Relaxed structures from a DFT study of these cases:
- the etch step (*Ge)3GeCl + Cl2(g) → (*Ge)2GeCl2 + *GeCl (Cl2 breaking the Ge-Ge back bond) on Ge(111), with one Cl on each top Ge atom
- the etch step Cl2(g) → Cl (near the surface, with no covalent bond to it) + Cl (on its neighbour Ge), with the surface's Ge-Ge parted (the first reaction of Cl2 near the Ge-Ge back bond of (*Ge)3GeCl) on Ge(111), with one Cl on each top Ge atom

They can include metastable forms and reference structures, such as a clean host or a free molecule. Learned potentials proposed many of the starting structures, and made any amorphous part.

A slab (Cl11Ge54H9), relaxed in r2SCAN+rVV10 with the first 27 atoms held:
74
Lattice="11.9997 0 0 -5.9999 10.3921 0 0 0 27.5" pbc="T T F"
H 0 0 6
H 4 0 6
H 8 0 6
H -2 3.464 6
H 2 3.464 6
H 6 3.464 6
H -4 6.928 6
H 0 6.928 6
H 4 6.928 6
Ge 0 0 7.541
Ge 4 0 7.541
Ge 8 0 7.541
Ge -2 3.464 7.541
Ge 2 3.464 7.541
Ge 6 3.464 7.541
Ge -4 6.928 7.541
Ge 0 6.928 7.541
Ge 4 6.928 7.541
Ge 0 2.309 8.357
Ge 4 2.309 8.357
Ge 8 2.309 8.357
Ge -2 5.773 8.357
Ge 2 5.773 8.357
Ge 6 5.773 8.357
Ge -4 9.237 8.357
Ge 0 9.237 8.357
Ge 4 9.237 8.357
Ge 0.002 2.308 10.794
Ge 4.002 2.307 10.794
Ge 8.002 2.308 10.794
Ge -1.997 5.772 10.794
Ge 2.002 5.772 10.793
Ge 6.003 5.772 10.794
Ge -3.997 9.236 10.793
Ge 0.003 9.236 10.794
Ge 4.002 9.236 10.793
Ge 2.004 1.152 11.616
Ge 6.004 1.152 11.615
Ge 10.004 1.152 11.615
Ge 0.004 4.616 11.614
Ge 4.004 4.616 11.614
Ge 8.004 4.616 11.615
Ge -1.996 8.081 11.614
Ge 2.004 8.08 11.614
Ge 6.005 8.081 11.614
Ge 2.005 1.151 14.065
Ge 6.006 1.151 14.064
Ge 10.006 1.151 14.064
Ge 0.005 4.616 14.062
Ge 4.005 4.615 14.062
Ge 8.005 4.615 14.064
Ge -1.995 8.079 14.062
Ge 2.005 8.078 14.062
Ge 6.006 8.079 14.062
Ge -1.993 3.46 14.841
Ge 2.007 3.461 14.84
Ge 6.006 3.46 14.841
Ge -3.993 6.924 14.841
Ge 0.006 6.924 14.839
Ge 4.008 6.924 14.837
Ge -5.993 10.387 14.842
Ge -1.993 10.387 14.841
Ge 2.007 10.386 14.84
Cl -1.986 3.459 16.996
Cl 2.011 3.465 16.996
Cl 6.008 3.459 16.996
Cl -3.989 6.923 16.996
Cl 0.011 6.923 16.992
Cl 4.01 6.921 16.99
Cl -5.991 10.383 16.997
Cl -1.987 10.384 16.996
Cl 2.011 10.381 16.996
Cl 1.991 5.933 19.92
Cl 2.028 7.923 19.896

A slab (Cl11Ge54H9), relaxed in r2SCAN+rVV10 with the first 27 atoms held:
74
Lattice="11.9997 0 0 -5.9999 10.3921 0 0 0 27.5" pbc="T T F"
H 0 0 6
H 4 0 6
H 8 0 6
H -2 3.464 6
H 2 3.464 6
H 6 3.464 6
H -4 6.928 6
H 0 6.928 6
H 4 6.928 6
Ge 0 0 7.541
Ge 4 0 7.541
Ge 8 0 7.541
Ge -2 3.464 7.541
Ge 2 3.464 7.541
Ge 6 3.464 7.541
Ge -4 6.928 7.541
Ge 0 6.928 7.541
Ge 4 6.928 7.541
Ge 0 2.309 8.357
Ge 4 2.309 8.357
Ge 8 2.309 8.357
Ge -2 5.773 8.357
Ge 2 5.773 8.357
Ge 6 5.773 8.357
Ge -4 9.237 8.357
Ge 0 9.237 8.357
Ge 4 9.237 8.357
Ge 0.003 2.308 10.794
Ge 4.003 2.308 10.793
Ge 8.003 2.308 10.794
Ge -1.998 5.772 10.794
Ge 2.003 5.772 10.793
Ge 6.003 5.772 10.794
Ge -3.997 9.236 10.793
Ge 0.002 9.236 10.793
Ge 4.003 9.236 10.793
Ge 2.005 1.152 11.613
Ge 6.004 1.153 11.614
Ge 10.004 1.152 11.615
Ge 0.004 4.617 11.613
Ge 4.005 4.616 11.614
Ge 8.004 4.616 11.616
Ge -1.995 8.08 11.614
Ge 2.004 8.081 11.612
Ge 6.005 8.081 11.613
Ge 2.006 1.151 14.061
Ge 6.005 1.152 14.063
Ge 10.006 1.152 14.063
Ge 0.007 4.615 14.061
Ge 4.006 4.618 14.062
Ge 8.005 4.615 14.065
Ge -1.994 8.08 14.063
Ge 2.007 8.08 14.06
Ge 6.006 8.08 14.061
Ge -1.991 3.46 14.841
Ge 2.008 3.459 14.837
Ge 6.006 3.46 14.841
Ge -3.993 6.924 14.84
Ge 0.009 6.924 14.837
Ge 4.008 6.927 14.837
Ge -5.992 10.388 14.84
Ge -1.993 10.388 14.841
Ge 2.007 10.388 14.838
Cl -1.984 3.459 16.996
Cl 2.011 3.461 16.99
Cl 6.001 3.453 16.998
Cl -3.993 6.92 16.995
Cl 0.018 6.923 16.993
Cl 4.011 6.926 16.989
Cl -5.986 10.386 16.994
Cl -1.989 10.385 16.995
Cl 2.01 10.382 16.992
Cl 3.936 4.752 19.899
Cl 2.17 5.666 19.946

A slab (Cl11Ge54H9), relaxed in r2SCAN+rVV10 with the first 27 atoms held:
74
Lattice="11.9997 0 0 -5.9999 10.3921 0 0 0 27.5" pbc="T T F"
H 0 0 6
H 4 0 6
H 8 0 6
H -2 3.464 6
H 2 3.464 6
H 6 3.464 6
H -4 6.928 6
H 0 6.928 6
H 4 6.928 6
Ge 0 0 7.541
Ge 4 0 7.541
Ge 8 0 7.541
Ge -2 3.464 7.541
Ge 2 3.464 7.541
Ge 6 3.464 7.541
Ge -4 6.928 7.541
Ge 0 6.928 7.541
Ge 4 6.928 7.541
Ge 0 2.309 8.357
Ge 4 2.309 8.357
Ge 8 2.309 8.357
Ge -2 5.773 8.357
Ge 2 5.773 8.357
Ge 6 5.773 8.357
Ge -4 9.237 8.357
Ge 0 9.237 8.357
Ge 4 9.237 8.357
Ge 0.003 2.308 10.794
Ge 4.002 2.308 10.793
Ge 8.003 2.308 10.794
Ge -1.997 5.772 10.794
Ge 2.002 5.772 10.793
Ge 6.003 5.772 10.793
Ge -3.997 9.236 10.794
Ge 0.002 9.236 10.793
Ge 4.003 9.236 10.794
Ge 2.004 1.152 11.616
Ge 6.004 1.152 11.614
Ge 10.004 1.152 11.616
Ge 0.004 4.616 11.616
Ge 4.004 4.616 11.614
Ge 8.005 4.616 11.614
Ge -1.996 8.08 11.616
Ge 2.004 8.08 11.614
Ge 6.005 8.08 11.614
Ge 2.005 1.151 14.065
Ge 6.006 1.151 14.062
Ge 10.005 1.151 14.064
Ge 0.006 4.616 14.064
Ge 4.006 4.615 14.062
Ge 8.006 4.615 14.061
Ge -1.995 8.079 14.065
Ge 2.004 8.08 14.061
Ge 6.005 8.08 14.062
Ge -1.993 3.46 14.841
Ge 2.008 3.46 14.841
Ge 6.008 3.459 14.838
Ge -3.994 6.923 14.841
Ge 0.008 6.924 14.843
Ge 4.005 6.924 14.837
Ge -5.993 10.387 14.842
Ge -1.992 10.388 14.841
Ge 2.007 10.388 14.841
Cl -1.991 3.459 16.996
Cl 2.015 3.461 16.997
Cl 6.012 3.458 16.99
Cl -3.994 6.917 16.997
Cl 0.013 6.921 16.998
Cl 4.009 6.92 16.989
Cl -5.989 10.383 16.998
Cl -1.988 10.389 16.996
Cl 2.01 10.385 16.996
Cl 4.183 4.647 19.894
Cl 5.843 5.747 19.911

A slab (Cl11Ge54H9), relaxed in r2SCAN+rVV10 with the first 27 atoms held:
74
Lattice="11.9997 0 0 -5.9999 10.3921 0 0 0 27.5" pbc="T T F"
H 0 0 6
H 4 0 6
H 8 0 6
H -2 3.464 6
H 2 3.464 6
H 6 3.464 6
H -4 6.928 6
H 0 6.928 6
H 4 6.928 6
Ge 0 0 7.541
Ge 4 0 7.541
Ge 8 0 7.541
Ge -2 3.464 7.541
Ge 2 3.464 7.541
Ge 6 3.464 7.541
Ge -4 6.928 7.541
Ge 0 6.928 7.541
Ge 4 6.928 7.541
Ge 0 2.309 8.357
Ge 4 2.309 8.357
Ge 8 2.309 8.357
Ge -2 5.773 8.357
Ge 2 5.773 8.357
Ge 6 5.773 8.357
Ge -4 9.237 8.357
Ge 0 9.237 8.357
Ge 4 9.237 8.357
Ge -0.016 2.329 10.797
Ge 7.998 2.326 10.797
Ge 3.997 2.406 10.759
Ge 2.171 5.679 10.824
Ge 5.875 5.686 10.772
Ge -1.972 5.767 10.82
Ge -4.016 9.222 10.799
Ge 0.012 9.224 10.799
Ge 3.991 9.276 10.801
Ge 2.014 1.176 11.513
Ge 5.968 1.174 11.524
Ge 5.962 8.017 11.524
Ge 0.083 4.64 11.611
Ge 7.956 4.66 11.553
Ge 2.029 8.035 11.561
Ge -2.001 8.087 11.635
Ge 9.992 1.19 11.665
Ge 4.068 4.524 12.006
Ge 1.942 1.08 13.937
Ge 5.87 1.303 13.95
Ge 7.921 4.701 13.998
Ge 6.018 8.067 13.962
Ge 1.863 8.367 13.978
Ge 9.964 1.245 14.149
Ge 0.035 4.644 14.076
Ge -1.992 8.092 14.112
Ge 3.965 0.05 14.791
Ge 7.842 0.222 14.797
Ge -2.049 3.608 14.838
Ge 5.977 10.352 14.75
Cl 3.113 5.671 14.92
Ge -4.02 6.963 14.881
Ge 0.046 6.973 14.875
Ge 6.099 3.437 15.075
Ge 3.936 7.756 15.135
Ge 1.626 3.092 15.225
Ge 3.867 3.771 16.012
Cl 3.98 0.45 16.935
Cl -5.703 10.073 16.871
Cl 1.814 10.204 16.922
Cl 6.889 2.934 17.039
Cl -2.066 3.985 16.96
Cl 7.872 6.886 17.028
Cl 0.13 6.956 17.03
Cl 0.886 2.786 17.221
Cl 4.072 7.706 17.261
Cl 3.887 4.316 18.067

A slab (Cl9Ge54H9), relaxed in r2SCAN+rVV10 with the first 27 atoms held:
72
Lattice="11.9997 0 0 -5.9999 10.3921 0 0 0 30" pbc="T T F"
H 0 0 6
H 4 0 6
H 8 0 6
H -2 3.464 6
H 2 3.464 6
H 6 3.464 6
H -4 6.928 6
H 0 6.928 6
H 4 6.928 6
Ge 0 0 7.541
Ge 4 0 7.541
Ge 8 0 7.541
Ge -2 3.464 7.541
Ge 2 3.464 7.541
Ge 6 3.464 7.541
Ge -4 6.928 7.541
Ge 0 6.928 7.541
Ge 4 6.928 7.541
Ge 0 2.309 8.357
Ge 4 2.309 8.357
Ge 8 2.309 8.357
Ge -2 5.773 8.357
Ge 2 5.773 8.357
Ge 6 5.773 8.357
Ge -4 9.237 8.357
Ge 0 9.237 8.357
Ge 4 9.237 8.357
Ge 0.003 2.308 10.793
Ge 4.003 2.308 10.794
Ge 8.003 2.308 10.793
Ge -1.997 5.772 10.794
Ge 2.003 5.772 10.794
Ge 6.003 5.772 10.793
Ge -3.997 9.236 10.793
Ge 0.003 9.236 10.794
Ge 4.003 9.236 10.794
Ge 2.004 1.152 11.614
Ge 6.005 1.152 11.614
Ge 10.004 1.152 11.614
Ge 0.005 4.616 11.615
Ge 4.005 4.616 11.614
Ge 8.004 4.616 11.614
Ge -1.996 8.081 11.614
Ge 2.005 8.08 11.615
Ge 6.004 8.08 11.614
Ge 2.005 1.152 14.063
Ge 6.005 1.151 14.062
Ge 10.006 1.152 14.062
Ge 0.006 4.616 14.063
Ge 4.005 4.616 14.062
Ge 8.005 4.616 14.063
Ge -1.994 8.079 14.062
Ge 2.005 8.08 14.063
Ge 6.006 8.08 14.063
Ge -1.993 3.46 14.84
Ge 2.007 3.46 14.84
Ge 6.006 3.46 14.84
Ge -3.993 6.924 14.84
Ge 0.007 6.924 14.841
Ge 4.007 6.925 14.84
Ge -5.993 10.388 14.84
Ge -1.993 10.388 14.839
Ge 2.007 10.389 14.84
Cl -1.987 3.457 16.994
Cl 2.01 3.457 16.995
Cl 6.012 3.457 16.994
Cl -3.987 6.922 16.995
Cl 0.01 6.921 16.995
Cl 4.011 6.921 16.994
Cl -5.989 10.385 16.995
Cl -1.988 10.386 16.994
Cl 2.012 10.385 16.994

A slab (Cl11Ge54H9), relaxed in r2SCAN+rVV10 with the first 27 atoms held:
74
Lattice="11.9997 0 0 -5.9999 10.3921 0 0 0 30" pbc="T T F"
H 0 0 6
H 4 0 6
H 8 0 6
H -2 3.464 6
H 2 3.464 6
H 6 3.464 6
H -4 6.928 6
H 0 6.928 6
H 4 6.928 6
Ge 0 0 7.541
Ge 4 0 7.541
Ge 8 0 7.541
Ge -2 3.464 7.541
Ge 2 3.464 7.541
Ge 6 3.464 7.541
Ge -4 6.928 7.541
Ge 0 6.928 7.541
Ge 4 6.928 7.541
Ge 0 2.309 8.357
Ge 4 2.309 8.357
Ge 8 2.309 8.357
Ge -2 5.773 8.357
Ge 2 5.773 8.357
Ge 6 5.773 8.357
Ge -4 9.237 8.357
Ge 0 9.237 8.357
Ge 4 9.237 8.357
Ge 0.003 2.308 10.794
Ge 4.002 2.308 10.793
Ge 8.003 2.308 10.793
Ge -1.997 5.772 10.794
Ge 2.002 5.771 10.794
Ge 6.003 5.772 10.794
Ge -3.997 9.236 10.794
Ge 0.003 9.236 10.794
Ge 4.003 9.236 10.793
Ge 2.005 1.153 11.614
Ge 6.004 1.153 11.614
Ge 10.004 1.152 11.614
Ge 0.004 4.616 11.615
Ge 4.004 4.616 11.616
Ge 8.004 4.616 11.615
Ge -1.996 8.08 11.616
Ge 2.004 8.08 11.614
Ge 6.004 8.08 11.614
Ge 10.006 1.15 14.062
Ge 2.006 1.151 14.062
Ge 6.005 1.151 14.061
Ge 0.006 4.616 14.064
Ge 4.005 4.615 14.065
Ge 8.005 4.615 14.064
Ge -1.994 8.079 14.064
Ge 2.005 8.08 14.062
Ge 6.006 8.08 14.062
Ge -1.993 3.458 14.84
Ge 2.007 3.459 14.842
Ge 6.007 3.459 14.841
Ge -3.993 6.924 14.842
Ge 0.008 6.924 14.842
Ge 4.007 6.925 14.839
Ge -5.992 10.388 14.839
Ge -1.993 10.388 14.84
Ge 2.006 10.388 14.838
Cl -1.989 3.454 16.996
Cl 2.009 3.455 16.997
Cl 6.013 3.456 16.996
Cl -3.992 6.924 16.997
Cl 0.014 6.923 16.998
Cl 4.011 6.93 16.995
Cl -5.989 10.386 16.992
Cl -1.989 10.388 16.995
Cl 2.012 10.387 16.991
Cl 10.025 1.001 19.889
Cl 3.988 9.403 19.925

A slab (Cl11Ge54H9), relaxed in r2SCAN+rVV10 with the first 27 atoms held:
74
Lattice="11.9997 0 0 -5.9999 10.3921 0 0 0 30" pbc="T T F"
H 0 0 6
H 4 0 6
H 8 0 6
H -2 3.464 6
H 2 3.464 6
H 6 3.464 6
H -4 6.928 6
H 0 6.928 6
H 4 6.928 6
Ge 0 0 7.541
Ge 4 0 7.541
Ge 8 0 7.541
Ge -2 3.464 7.541
Ge 2 3.464 7.541
Ge 6 3.464 7.541
Ge -4 6.928 7.541
Ge 0 6.928 7.541
Ge 4 6.928 7.541
Ge 0 2.309 8.357
Ge 4 2.309 8.357
Ge 8 2.309 8.357
Ge -2 5.773 8.357
Ge 2 5.773 8.357
Ge 6 5.773 8.357
Ge -4 9.237 8.357
Ge 0 9.237 8.357
Ge 4 9.237 8.357
Ge 0.003 2.307 10.793
Ge 4.003 2.307 10.794
Ge 8.002 2.307 10.793
Ge -1.997 5.77 10.794
Ge 2.003 5.772 10.793
Ge 6.005 5.771 10.793
Ge -3.999 9.234 10.792
Ge 0.003 9.235 10.793
Ge 4.002 9.235 10.794
Ge 2.004 1.15 11.61
Ge 6.005 1.151 11.613
Ge 10.004 1.152 11.614
Ge 0.005 4.615 11.614
Ge 4.004 4.616 11.611
Ge 8.005 4.615 11.615
Ge -1.996 8.08 11.611
Ge 2.005 8.08 11.614
Ge 6.003 8.078 11.615
Ge 2.006 1.146 14.058
Ge 6.006 1.148 14.062
Ge 10.005 1.149 14.063
Ge 0.006 4.614 14.062
Ge 4.009 4.614 14.06
Ge 8.008 4.613 14.063
Ge -1.995 8.077 14.058
Ge 2.005 8.078 14.061
Ge 6.006 8.076 14.064
Ge -1.99 3.458 14.842
Ge 2.01 3.456 14.829
Ge 6.008 3.457 14.838
Ge -3.992 6.922 14.84
Ge 0.005 6.924 14.836
Ge 4.006 6.921 14.838
Ge -5.993 10.386 14.838
Ge -1.993 10.385 14.838
Ge 2.007 10.385 14.841
Cl 2.012 3.429 16.986
Cl -1.986 3.456 16.996
Cl 6.013 3.456 16.994
Cl -3.983 6.921 16.993
Cl 0.007 6.923 16.987
Cl 3.999 6.915 16.995
Cl -5.99 10.381 16.992
Cl -1.989 10.384 16.992
Cl 2.008 10.379 16.995
Cl 1.995 5.647 19.659
Cl 0.788 6.534 20.972

A slab (Cl11Ge54H9), relaxed in r2SCAN+rVV10 with the first 27 atoms held:
74
Lattice="11.9997 0 0 -5.9999 10.3921 0 0 0 30" pbc="T T F"
H 0 0 6
H 4 0 6
H 8 0 6
H -2 3.464 6
H 2 3.464 6
H 6 3.464 6
H -4 6.928 6
H 0 6.928 6
H 4 6.928 6
Ge 0 0 7.541
Ge 4 0 7.541
Ge 8 0 7.541
Ge -2 3.464 7.541
Ge 2 3.464 7.541
Ge 6 3.464 7.541
Ge -4 6.928 7.541
Ge 0 6.928 7.541
Ge 4 6.928 7.541
Ge 0 2.309 8.357
Ge 4 2.309 8.357
Ge 8 2.309 8.357
Ge -2 5.773 8.357
Ge 2 5.773 8.357
Ge 6 5.773 8.357
Ge -4 9.237 8.357
Ge 0 9.237 8.357
Ge 4 9.237 8.357
Ge 0.003 2.308 10.793
Ge 4.002 2.308 10.793
Ge 8.003 2.308 10.793
Ge -1.997 5.772 10.794
Ge 2.003 5.772 10.794
Ge 6.003 5.772 10.794
Ge -3.997 9.236 10.794
Ge 0.003 9.236 10.794
Ge 4.003 9.236 10.794
Ge 2.004 1.152 11.615
Ge 6.004 1.152 11.615
Ge 10.004 1.152 11.615
Ge 0.004 4.616 11.615
Ge 4.004 4.616 11.615
Ge 8.004 4.616 11.615
Ge -1.996 8.08 11.615
Ge 2.004 8.08 11.614
Ge 6.004 8.08 11.615
Ge 2.005 1.151 14.063
Ge 6.006 1.151 14.063
Ge 10.006 1.151 14.064
Ge 0.006 4.615 14.063
Ge 4.005 4.615 14.063
Ge 8.005 4.616 14.063
Ge -1.994 8.079 14.063
Ge 2.005 8.079 14.063
Ge 6.006 8.08 14.063
Ge -1.993 3.46 14.841
Ge 2.007 3.459 14.841
Ge 6.007 3.46 14.841
Ge -3.993 6.924 14.842
Ge 0.007 6.924 14.841
Ge 4.007 6.924 14.839
Ge -5.993 10.388 14.842
Ge -1.993 10.388 14.839
Ge 2.007 10.388 14.841
Cl -1.989 3.458 16.996
Cl 2.011 3.457 16.996
Cl 6.011 3.457 16.995
Cl -3.987 6.923 16.997
Cl 0.01 6.921 16.995
Cl 4.011 6.921 16.994
Cl -5.988 10.386 16.997
Cl -1.989 10.388 16.994
Cl 2.01 10.385 16.996
Cl -0.524 8.81 22.947
Cl -2.475 9.165 23.111

A slab (Cl11Ge54H9), relaxed in r2SCAN+rVV10 with the first 27 atoms held:
74
Lattice="11.9997 0 0 -5.9999 10.3921 0 0 0 30" pbc="T T F"
H 0 0 6
H 4 0 6
H 8 0 6
H -2 3.464 6
H 2 3.464 6
H 6 3.464 6
H -4 6.928 6
H 0 6.928 6
H 4 6.928 6
Ge 0 0 7.541
Ge 4 0 7.541
Ge 8 0 7.541
Ge -2 3.464 7.541
Ge 2 3.464 7.541
Ge 6 3.464 7.541
Ge -4 6.928 7.541
Ge 0 6.928 7.541
Ge 4 6.928 7.541
Ge 0 2.309 8.357
Ge 4 2.309 8.357
Ge 8 2.309 8.357
Ge -2 5.773 8.357
Ge 2 5.773 8.357
Ge 6 5.773 8.357
Ge -4 9.237 8.357
Ge 0 9.237 8.357
Ge 4 9.237 8.357
Ge 0.004 2.307 10.792
Ge 4.006 2.309 10.793
Ge 8.005 2.308 10.793
Ge -1.996 5.772 10.792
Ge 2.004 5.772 10.792
Ge 6.006 5.772 10.792
Ge -3.995 9.237 10.791
Ge 0.006 9.237 10.793
Ge 4.006 9.236 10.792
Ge 2.007 1.153 11.612
Ge 6.007 1.153 11.614
Ge 10.006 1.152 11.614
Ge 0.005 4.615 11.61
Ge 4.007 4.618 11.611
Ge 8.007 4.616 11.614
Ge -1.993 8.081 11.61
Ge 2.008 8.08 11.612
Ge 6.008 8.08 11.61
Ge 6.01 1.148 14.062
Ge 10.008 1.15 14.062
Ge 2.008 1.15 14.058
Ge 0.007 4.613 14.056
Ge 4.009 4.61 14.059
Ge 8.009 4.614 14.062
Ge -1.994 8.081 14.056
Ge 2.005 8.078 14.06
Ge 6.009 8.079 14.057
Ge -1.99 3.458 14.84
Ge 2.008 3.458 14.833
Ge 6.012 3.457 14.839
Ge -3.99 6.923 14.837
Ge 0.006 6.922 14.83
Ge 4.01 6.921 14.828
Ge -5.989 10.387 14.837
Ge -1.99 10.388 14.837
Ge 2.011 10.385 14.842
Cl -1.984 3.455 16.994
Cl 2.02 3.475 16.986
Cl 6.017 3.456 16.993
Cl -3.978 6.923 16.991
Cl 0.019 6.92 16.982
Cl 4.066 6.951 16.99
Cl -5.98 10.391 16.99
Cl -1.984 10.385 16.991
Cl 2.019 10.37 16.996
Cl 2.39 6.089 19.546
Cl 1.454 5.681 21.262

A slab (Cl11Ge54H9), relaxed in r2SCAN+rVV10 with the first 27 atoms held:
74
Lattice="11.9997 0 0 -5.9999 10.3921 0 0 0 27.5" pbc="T T F"
H 0 0 6
H 4 0 6
H 8 0 6
H -2 3.464 6
H 2 3.464 6
H 6 3.464 6
H -4 6.928 6
H 0 6.928 6
H 4 6.928 6
Ge 0 0 7.541
Ge 4 0 7.541
Ge 8 0 7.541
Ge -2 3.464 7.541
Ge 2 3.464 7.541
Ge 6 3.464 7.541
Ge -4 6.928 7.541
Ge 0 6.928 7.541
Ge 4 6.928 7.541
Ge 0 2.309 8.357
Ge 4 2.309 8.357
Ge 8 2.309 8.357
Ge -2 5.773 8.357
Ge 2 5.773 8.357
Ge 6 5.773 8.357
Ge -4 9.237 8.357
Ge 0 9.237 8.357
Ge 4 9.237 8.357
Ge 4 2.157 10.696
Ge -0.012 2.341 10.796
Ge 8.018 2.342 10.796
Ge -1.998 5.804 10.797
Ge 2.031 5.788 10.812
Ge 5.974 5.785 10.813
Ge -4.042 9.207 10.815
Ge 0.044 9.211 10.815
Ge 4.002 9.252 10.833
Ge 4.004 4.419 11.414
Ge 1.979 1.141 11.554
Ge 6.027 1.147 11.555
Ge 10.005 1.18 11.65
Ge 0.014 4.66 11.609
Ge 7.995 4.66 11.609
Ge -1.996 8.115 11.623
Ge 2.035 8.107 11.776
Ge 5.969 8.102 11.777
Cl 3.992 6.409 13.485
Ge 4.008 4.229 13.846
Ge 2.046 1.289 13.97
Ge 5.962 1.295 13.972
Ge 10.008 1.318 14.11
Ge 0.013 4.786 14.059
Ge 8.007 4.781 14.059
Ge -1.993 8.176 14.076
Ge 2.01 8.339 14.339
Ge 5.998 8.327 14.341
Ge 4.006 0.111 14.81
Ge 0.091 0.276 14.872
Ge 7.921 0.287 14.869
Ge 1.939 3.539 14.853
Ge 6.077 3.544 14.852
Ge -1.987 3.639 14.854
Ge -4.002 7.068 14.937
Ge 0.019 7.073 14.938
Ge 4.002 7.886 15.835
Cl 3.99 5.879 16.634
Cl 4.01 0.081 16.961
Cl 0.415 0.498 16.988
Cl 7.608 0.501 16.988
Cl 1.962 3.449 16.996
Cl 6.054 3.458 16.995
Cl -1.988 3.58 17.008
Cl -3.925 6.936 17.086
Cl -0.054 6.935 17.087
Cl 4.01 8.885 17.741
